Relaxed point defects in HgMgS2 (I-42d)

Each is one defect in a periodic cell, named by the atoms that it adds and removes. Nearby atoms may have rearranged, and its site needn't be the most stable one. Unless it was free, the lattice is the bulk crystal's, which may come from another functional.

One S vacancy (Hg12Mg12S23, charge +2), relaxed in r2SCAN+rVV10:
47
Lattice="2.8733 -8.62 -5.7988 2.8733 8.62 -5.7988 8.62 -2.8733 5.7988" pbc="T T T"
Hg 5.746 -2.944 -8.794
Mg 8.933 -0.362 -8.315
Hg 5.405 3.199 -8.307
S 4.255 -4.397 -7.266
S 7.122 -1.42 -7.229
S 4.285 1.291 -7.24
Mg 6.075 -5.389 -6.14
Hg 2.933 -2.742 -5.807
Mg 5.766 0.001 -5.799
Mg 5.736 5.766 -5.771
Hg 8.616 -2.911 -5.692
Hg 8.612 2.85 -5.714
S 12.799 -4.334 -4.354
S 10.162 -1.414 -4.36
S 7.097 1.396 -4.351
S 4.439 4.266 -4.38
S 7.062 -4.363 -4.261
S 4.438 -1.396 -4.33
Hg 2.864 0.058 -2.954
Hg 8.537 5.711 -2.994
Hg 8.709 -5.793 -2.876
Mg 5.725 -2.854 -2.907
Mg 11.47 -2.86 -2.936
Hg 8.64 -0.002 -2.853
Mg 5.788 2.838 -2.933
S 9.994 -9.928 -1.495
S 10.064 -4.187 -1.47
S 1.47 -1.555 -1.499
S 7.181 -1.558 -1.473
S 4.348 1.509 -1.474
S 10.081 1.581 -1.474
S 7.151 4.218 -1.452
S 7.219 -7.253 -1.401
S 4.347 -4.181 -1.399
Hg 11.123 5.415 -0.407
Mg 8.65 -8.602 0.046
Mg 8.61 -2.879 -0.039
Hg 5.848 0.011 -0.021
Hg 11.42 0.007 0.018
Mg 8.588 2.853 -0.03
S 10.015 -7.146 1.407
S 7.29 -4.282 1.437
S 9.917 -1.451 1.426
S 4.181 -1.365 1.393
S 7.316 1.424 1.448
Mg 8.624 -5.742 2.83
Mg 8.625 -0.027 2.883

One S vacancy (Hg12Mg12S23, charge -2), relaxed in r2SCAN+rVV10:
47
Lattice="2.8733 -8.62 -5.7988 2.8733 8.62 -5.7988 8.62 -2.8733 5.7988" pbc="T T T"
Hg 5.57 -2.675 -8.878
Mg 8.558 0.034 -8.545
S 4.274 -4.295 -7.341
S 4.27 1.32 -7.278
S 7.141 -1.411 -7.204
Mg 5.663 -5.754 -5.98
Hg 3.769 -7.682 -5.864
Hg 8.525 -3.004 -5.765
Mg 5.674 -0.004 -5.836
Hg 2.908 2.824 -5.826
Mg 5.668 5.779 -5.834
Mg 11.514 -0.038 -5.709
S 12.88 -4.048 -4.544
S 4.399 -1.479 -4.38
S 7.049 1.433 -4.402
S 6.946 -4.467 -4.326
S 10.061 -1.496 -4.341
S 4.359 4.354 -4.334
Mg 5.724 2.882 -2.971
Hg 3.771 -6.657 -2.931
Mg 5.681 -2.909 -2.884
Mg 11.496 -2.904 -2.919
Hg 2.792 -0.158 -2.872
Hg 8.58 0.027 -2.895
Mg 11.543 2.776 -2.93
Hg 8.629 -5.818 -2.84
S 9.996 -9.907 -1.468
S 4.213 -4.16 -1.461
S 4.314 1.531 -1.534
S 7.148 4.189 -1.493
S 10.044 -4.222 -1.429
S 1.311 -1.568 -1.43
S 7.148 -1.568 -1.442
S 10.026 1.542 -1.444
S 7.192 -7.292 -1.336
Hg 5.684 -5.591 -0.049
Mg 8.605 -2.879 0.025
Hg 5.718 0.028 0.005
Mg 8.686 2.992 -0.008
Hg 11.329 -5.9 0.128
S 4.071 -1.325 1.45
S 7.314 1.493 1.395
S 7.286 -4.316 1.495
S 9.924 -1.436 1.478
S 10.042 -7.406 1.612
Hg 5.717 -2.779 2.92
Mg 8.571 0.014 2.906

One S vacancy (Hg12Mg12S23, charge -1, atomic moments summing to 0.6 μB), relaxed in r2SCAN+rVV10:
47
Lattice="2.8733 -8.62 -5.7988 2.8733 8.62 -5.7988 8.62 -2.8733 5.7988" pbc="T T T"
Hg 5.614 -2.779 -8.832
Mg 8.512 0.046 -8.619
S 4.258 -4.371 -7.298
S 4.359 1.331 -7.33
S 7.127 -1.364 -7.236
Mg 5.576 -5.812 -5.875
Hg 2.959 2.837 -5.874
Hg 8.539 -2.962 -5.777
Mg 5.688 0.001 -5.809
Mg 11.499 -0.002 -5.759
Hg 3.508 -8.009 -5.592
S 12.932 -4.101 -4.507
S 6.946 -4.442 -4.36
S 4.389 -1.474 -4.374
S 10.095 -1.475 -4.359
S 7.034 1.432 -4.347
S 4.393 4.33 -4.337
Hg 3.525 -6.351 -3.162
Hg 8.615 -5.787 -2.877
Mg 5.69 -2.915 -2.895
Mg 11.523 -2.891 -2.936
Hg 2.801 -0.098 -2.912
Hg 8.601 0.012 -2.883
Mg 5.7 2.871 -2.897
S 4.238 -4.231 -1.481
S 10.055 -4.21 -1.464
S 7.14 -1.569 -1.45
S 4.242 1.533 -1.455
S 7.164 4.209 -1.478
S 10.084 -9.909 -1.426
S 7.142 -7.287 -1.409
S 1.374 -1.52 -1.396
S 10.053 1.546 -1.45
Hg 5.69 -5.644 0.023
Mg 2.847 -2.866 -0.023
Mg 8.611 -2.881 -0.002
Hg 5.725 0.022 0.003
Mg 8.695 2.98 -0.014
Hg 11.343 -5.851 0.089
S 9.954 -1.425 1.417
S 7.314 1.496 1.391
S 7.301 -4.307 1.492
S 4.106 -1.347 1.471
S 10.036 -7.366 1.587
Mg 8.682 -5.798 2.9
Mg 8.589 0.007 2.857
Hg 5.765 -2.776 2.952

One S vacancy (Hg12Mg12S23, charge +1, atomic moments summing to 0.5 μB), loosely relaxed in r2SCAN+rVV10:
47
Lattice="2.8733 -8.62 -5.7988 2.8733 8.62 -5.7988 8.62 -2.8733 5.7988" pbc="T T T"
Hg 5.588 2.637 -8.944
Hg 5.747 -2.923 -8.798
Mg 8.859 -0.352 -8.457
S 4.253 -4.381 -7.262
S 7.147 -1.426 -7.215
S 4.317 1.245 -7.249
Mg 5.977 -5.476 -6.07
Hg 2.898 -2.748 -5.786
Mg 5.779 -0.016 -5.772
Hg 2.903 2.85 -5.808
Hg 8.489 2.992 -5.808
Hg 8.659 -2.911 -5.691
Hg 2.826 -8.253 -5.494
S 4.46 4.281 -4.372
S 7.064 -4.357 -4.286
S 12.832 -4.288 -4.337
S 4.418 -1.394 -4.299
S 10.202 -1.409 -4.349
S 7.113 1.417 -4.348
Hg 8.675 -5.848 -2.877
Mg 5.684 -2.91 -2.886
Mg 11.454 -2.908 -2.893
Hg 2.758 -0.069 -2.854
Hg 8.637 -0.012 -2.864
Mg 5.784 2.842 -2.916
S 4.162 -4.321 -1.615
S 10.026 -9.861 -1.45
S 7.1 -7.252 -1.455
S 10.004 -4.208 -1.457
S 7.153 -1.572 -1.473
S 4.315 1.511 -1.482
S 7.18 4.22 -1.457
S 10.094 1.535 -1.449
S 1.318 -1.388 -1.265
Mg 2.842 -2.895 -0.091
Mg 8.592 -8.515 0.005
Mg 8.591 -2.867 -0.004
Hg 5.804 0.022 -0.013
Mg 8.662 2.905 -0.043
S 9.955 -7.098 1.436
S 7.295 -4.342 1.437
S 4.222 -1.478 1.37
S 9.956 -1.448 1.426
S 7.337 1.455 1.411
Hg 5.811 -2.897 2.904
Mg 8.633 -0.008 2.862
Mg 8.653 -5.676 2.978

One S vacancy (Hg32Mg32S63), relaxed in r2SCAN+rVV10:
127
Lattice="11.4934 11.4934 0 -11.4934 11.4934 0 0 11.4934 11.5976" pbc="T T T"
Mg 2.868 8.624 0
Mg 8.664 8.688 0.016
Hg -0.006 11.479 0.004
Hg 5.77 11.49 0.012
Mg 2.881 14.368 0.003
Hg -5.727 17.235 -0.001
Hg 0.015 17.23 0.003
Mg 2.839 20.159 0.022
Hg -0.133 5.74 0.096
Hg -11.022 11.987 0.476
S -4.182 7.15 1.439
S 1.539 7.179 1.433
S 4.192 10.063 1.449
S -4.183 12.925 1.447
S 1.545 12.931 1.444
S 7.311 12.937 1.443
S -4.187 18.705 1.441
S -1.465 21.694 1.36
S -1.472 4.187 1.539
S -1.554 10.046 1.457
S -7.293 10.081 1.47
S -7.315 15.76 1.453
S -1.551 15.811 1.456
S 4.191 15.807 1.464
S 1.542 18.686 1.459
Hg -11.051 13.917 2.456
Hg -0.14 20.112 2.779
Mg -2.829 5.694 2.89
Mg 2.834 5.716 2.884
Hg -5.692 8.583 2.918
Hg 0.014 8.612 2.905
Hg 5.727 8.612 2.9
Mg -2.867 11.483 2.912
Mg 2.874 11.502 2.901
Hg -5.715 14.339 2.905
Hg 0.005 14.365 2.9
Hg 5.775 14.361 2.893
Mg -2.89 17.243 2.898
Mg 2.868 17.252 2.907
Mg -2.838 22.985 2.895
Mg 2.934 22.85 3.053
S -10.154 15.762 4.167
S -1.318 24.323 4.241
S -1.43 7.065 4.349
S 4.314 12.828 4.344
S -7.225 18.545 4.336
S -1.448 18.566 4.342
S 1.367 21.609 4.343
S -4.316 21.674 4.337
S -4.301 10.167 4.37
S 1.435 10.182 4.354
S -7.218 12.848 4.364
S -1.442 12.827 4.35
S -4.321 15.913 4.355
S 1.44 15.917 4.355
S 7.198 15.913 4.355
S 4.317 18.566 4.355
Mg -11.474 17.185 5.741
Hg -2.76 25.817 5.676
Hg 2.84 8.597 5.808
Mg -5.745 11.505 5.809
Mg 0.003 11.514 5.804
Mg 5.751 11.514 5.803
Hg -2.905 14.331 5.825
Hg 2.871 14.35 5.805
Mg -5.773 17.24 5.791
Mg -0.005 17.242 5.792
Mg 5.761 17.232 5.808
Hg -2.897 20.104 5.787
Hg 2.852 20.094 5.801
Hg 8.658 20.105 5.843
Mg -0.027 22.986 5.79
Hg 2.771 25.93 5.797
S -7.099 15.796 7.237
S -1.343 15.807 7.235
S -4.454 18.678 7.248
S -1.345 21.543 7.244
S 4.411 21.546 7.234
S -7.095 21.564 7.245
S -4.393 24.466 7.208
S -1.308 27.286 7.231
S -1.305 10.08 7.273
S -4.394 12.886 7.301
S 1.323 12.939 7.268
S 4.418 15.804 7.257
S -10.22 18.686 7.268
S 1.312 18.671 7.261
S 7.08 18.674 7.263
S 1.316 24.408 7.251
Mg -5.749 14.357 8.688
Mg -0.027 14.377 8.705
Hg -2.887 17.236 8.69
Hg 2.88 17.24 8.707
Mg -5.776 20.118 8.698
Mg -0.013 20.119 8.702
Mg 5.753 20.125 8.697
Hg -8.703 22.884 8.715
Hg -2.898 22.999 8.668
Hg 2.885 22.988 8.703
Mg -5.753 25.842 8.697
Mg -0.008 25.845 8.7
Hg -2.833 28.73 8.693
Hg 2.857 28.738 8.694
Hg -2.748 11.541 8.841
Mg -11.478 20.195 8.784
S -4.319 15.691 10.149
S -1.452 18.79 10.147
S -4.325 21.44 10.139
S 1.434 21.439 10.143
S 7.196 21.448 10.14
S -7.226 24.514 10.15
S -1.447 24.523 10.149
S -4.31 27.18 10.141
S 1.436 27.173 10.145
S 1.376 15.742 10.157
S -7.228 18.822 10.16
S 4.319 18.792 10.157
S 4.317 24.534 10.154
S -1.427 30.296 10.165
S -1.316 13.042 10.261
S -10.159 21.615 10.36
Mg 2.892 14.467 11.483
Mg -2.84 14.385 11.595
Mg -2.886 20.117 11.595
Hg -5.731 22.996 11.586
Mg -2.863 25.869 11.593
Hg 5.71 28.73 11.589

One S vacancy (Hg12Mg12S23, charge +2), relaxed in HSE06:
47
Lattice="2.8733 -8.62 -5.7988 2.8733 8.62 -5.7988 8.62 -2.8733 5.7988" pbc="T T T"
Hg 5.754 -2.933 -8.787
Mg 8.936 -0.374 -8.305
Hg 5.401 3.198 -8.308
S 4.264 -4.393 -7.278
S 7.129 -1.422 -7.221
S 4.285 1.292 -7.242
Mg 6.079 -5.383 -6.149
Hg 2.934 -2.755 -5.807
Mg 5.772 0.003 -5.799
Mg 11.516 0.012 -5.752
Mg 5.735 5.761 -5.769
Hg 8.622 -2.907 -5.701
Hg 8.613 2.846 -5.717
S 10.15 -1.418 -4.36
S 4.426 4.271 -4.377
S 7.074 -4.354 -4.276
S 12.81 -4.335 -4.35
S 4.436 -1.396 -4.334
S 7.098 1.399 -4.345
Hg 8.535 5.707 -2.98
Hg 8.703 -5.793 -2.871
Mg 5.73 -2.855 -2.91
Mg 11.471 -2.858 -2.942
Hg 8.642 0.001 -2.857
Hg 2.868 0.056 -2.948
Mg 5.783 2.847 -2.934
S 9.996 -9.924 -1.498
S 10.072 -4.19 -1.47
S 1.466 -1.55 -1.49
S 7.182 -1.55 -1.472
S 4.348 1.514 -1.476
S 10.082 1.57 -1.473
S 7.146 4.219 -1.451
S 7.213 -7.262 -1.401
S 4.345 -4.186 -1.405
Hg 11.111 5.412 -0.412
Mg 8.609 -2.882 -0.038
Hg 5.84 0.013 -0.017
Hg 11.425 0.008 0.016
Mg 8.595 2.86 -0.037
S 10.011 -7.154 1.414
S 7.28 -4.281 1.441
S 9.928 -1.451 1.423
S 4.187 -1.379 1.406
S 7.314 1.435 1.444
Mg 8.62 -5.742 2.833
Mg 8.625 -0.023 2.875

One S vacancy (Hg12Mg12S23, charge +1, atomic moments summing to 0.5 μB), relaxed in HSE06:
47
Lattice="2.8733 -8.62 -5.7988 2.8733 8.62 -5.7988 8.62 -2.8733 5.7988" pbc="T T T"
Hg 5.684 -2.848 -8.845
Mg 8.825 -0.323 -8.461
Hg 5.366 3.129 -8.42
S 4.271 -4.393 -7.316
S 7.135 -1.425 -7.23
S 4.267 1.277 -7.235
Mg 5.902 -5.575 -6.072
Hg 2.935 -2.799 -5.826
Mg 5.769 -0.012 -5.804
Mg 11.489 -0.007 -5.799
Hg 8.603 -2.954 -5.723
Hg 8.601 2.847 -5.739
Hg 3.149 -8.316 -5.631
S 12.882 -4.211 -4.432
S 10.136 -1.445 -4.37
S 4.429 4.302 -4.369
S 7.031 -4.415 -4.322
S 4.423 -1.421 -4.348
S 7.086 1.401 -4.346
Mg 11.482 -2.901 -2.96
Hg 8.689 -5.829 -2.89
Mg 5.721 -2.897 -2.933
Hg 2.804 -0.061 -2.892
Hg 8.632 -0.022 -2.86
Mg 5.761 2.856 -2.931
S 7.161 -7.29 -1.454
S 4.309 -4.245 -1.465
S 10.05 -4.217 -1.485
S 7.157 -1.574 -1.479
S 4.325 1.492 -1.503
S 10.082 1.536 -1.473
S 7.164 4.211 -1.469
S 10.077 -9.923 -1.429
S 1.418 -1.529 -1.403
Mg 2.884 -2.864 -0.012
Mg 8.607 -2.888 -0.042
Hg 5.813 0.024 -0.015
Mg 8.679 2.935 -0.048
Hg 11.44 0.006 0.066
S 9.935 -7.12 1.4
S 7.265 -4.294 1.425
S 9.928 -1.475 1.438
S 4.246 -1.44 1.412
S 7.338 1.465 1.391
Mg 8.603 -5.684 2.896
Mg 8.591 -0.021 2.862
Hg 5.799 -2.869 2.955

One S vacancy (Hg12Mg12S23), relaxed in HSE06:
47
Lattice="2.8733 -8.62 -5.7988 2.8733 8.62 -5.7988 8.62 -2.8733 5.7988" pbc="T T T"
Hg 5.65 -2.854 -8.814
Mg 8.723 -0.239 -8.547
S 4.232 -4.363 -7.282
S 4.377 1.331 -7.343
S 7.12 -1.4 -7.224
Mg 5.734 -5.631 -5.93
Hg 2.952 2.822 -5.876
Mg 5.724 5.693 -5.87
Hg 8.608 -2.922 -5.76
Mg 5.703 0.006 -5.805
Hg 8.522 2.942 -5.792
Hg 3.292 -8.122 -5.337
S 12.893 -4.187 -4.431
S 10.127 -1.435 -4.356
S 4.402 4.301 -4.355
S 7.014 -4.37 -4.332
S 4.365 -1.422 -4.339
S 7.048 1.429 -4.339
Hg 3.166 -6.145 -3.34
Hg 8.63 -5.789 -2.883
Mg 5.678 -2.898 -2.904
Mg 11.505 -2.88 -2.923
Hg 2.775 -0.05 -2.881
Hg 8.615 0.014 -2.883
Mg 5.718 2.869 -2.887
S 4.195 -4.353 -1.617
S 7.125 -7.288 -1.455
S 10.032 -4.197 -1.476
S 7.132 -1.555 -1.468
S 7.175 4.215 -1.46
S 10.117 -9.92 -1.373
S 4.256 1.533 -1.43
S 10.064 1.537 -1.439
S 1.357 -1.38 -1.257
Mg 8.621 -8.58 0.02
Mg 8.593 -2.868 -0.016
Hg 5.753 0.02 0.007
Mg 8.67 2.937 -0.008
Hg 11.387 -5.741 0.058
S 7.278 -4.325 1.449
S 4.212 -1.488 1.42
S 9.955 -1.429 1.408
S 7.3 1.468 1.418
S 9.971 -7.209 1.539
Mg 8.592 -0.016 2.871
Mg 8.649 -5.691 2.981
Hg 5.855 -2.836 2.999

One S vacancy (Hg12Mg12S23, charge -1, atomic moments summing to 0.6 μB), relaxed in HSE06:
47
Lattice="2.8733 -8.62 -5.7988 2.8733 8.62 -5.7988 8.62 -2.8733 5.7988" pbc="T T T"
Hg 5.614 -2.788 -8.819
Mg 8.533 0.035 -8.6
S 4.249 -4.369 -7.299
S 4.355 1.322 -7.322
S 7.123 -1.368 -7.236
Mg 5.594 -5.8 -5.89
Hg 2.959 2.834 -5.874
Hg 8.539 -2.954 -5.781
Mg 5.689 -0.002 -5.806
Mg 11.495 -0.011 -5.761
Hg 3.49 -8.019 -5.609
S 12.928 -4.122 -4.484
S 6.959 -4.431 -4.36
S 4.381 -1.47 -4.372
S 10.086 -1.478 -4.356
S 7.04 1.43 -4.345
S 4.382 4.332 -4.343
Hg 3.512 -6.344 -3.141
Hg 8.614 -5.782 -2.875
Mg 5.69 -2.909 -2.896
Mg 11.521 -2.889 -2.934
Hg 2.804 -0.092 -2.912
Hg 8.601 0.012 -2.885
Mg 5.7 2.875 -2.904
S 4.254 -4.237 -1.478
S 10.053 -4.215 -1.465
S 4.253 1.524 -1.463
S 10.054 1.537 -1.452
S 7.158 4.212 -1.474
S 10.08 -9.899 -1.437
S 7.15 -7.274 -1.402
S 7.142 -1.559 -1.45
S 1.382 -1.517 -1.4
Hg 5.691 -5.648 0.031
Mg 2.85 -2.87 -0.024
Mg 8.611 -2.879 -0.004
Hg 5.727 0.021 0.005
Mg 8.693 2.977 -0.017
Hg 11.349 -5.841 0.083
S 9.962 -1.429 1.415
S 7.303 1.498 1.392
S 7.293 -4.302 1.49
S 4.119 -1.357 1.474
S 10.03 -7.351 1.561
Mg 8.591 0.008 2.85
Mg 8.679 -5.797 2.897
Hg 5.765 -2.782 2.961

One S vacancy (Hg12Mg12S23, charge -2), relaxed in HSE06:
47
Lattice="2.8733 -8.62 -5.7988 2.8733 8.62 -5.7988 8.62 -2.8733 5.7988" pbc="T T T"
Hg 5.574 -2.685 -8.865
Hg 6.634 1.968 -8.694
Mg 8.574 0.023 -8.524
S 4.265 -4.295 -7.342
S 4.258 1.304 -7.263
S 7.136 -1.416 -7.204
Mg 5.678 -5.745 -6.002
Hg 3.757 -7.691 -5.885
Hg 8.527 -2.997 -5.765
Mg 5.675 -0.008 -5.83
Hg 2.907 2.823 -5.821
Mg 5.673 5.779 -5.832
Mg 11.509 -0.04 -5.716
S 12.867 -4.076 -4.517
S 4.39 -1.479 -4.376
S 7.052 1.431 -4.397
S 6.96 -4.461 -4.332
S 10.06 -1.498 -4.338
S 4.351 4.356 -4.341
Mg 5.723 2.886 -2.977
Mg 5.686 -2.906 -2.887
Mg 11.49 -2.906 -2.912
Hg 2.799 -0.15 -2.879
Hg 8.579 0.026 -2.896
Mg 11.532 2.781 -2.933
Hg 8.63 -5.812 -2.839
S 9.991 -9.888 -1.485
S 4.325 1.52 -1.543
S 7.143 4.197 -1.493
S 4.239 -4.159 -1.446
S 10.038 -4.227 -1.427
S 1.329 -1.569 -1.445
S 7.148 -1.56 -1.442
S 10.025 1.533 -1.445
S 7.198 -7.277 -1.335
Hg 5.69 -5.601 -0.036
Mg 8.604 -2.876 0.024
Hg 5.717 0.026 0.005
Mg 8.679 2.987 -0.012
Hg 11.34 -5.892 0.119
S 7.3 1.494 1.393
S 7.274 -4.306 1.491
S 9.933 -1.439 1.473
S 4.086 -1.334 1.457
S 10.027 -7.382 1.585
Hg 5.722 -2.782 2.928
Mg 8.575 0.018 2.892
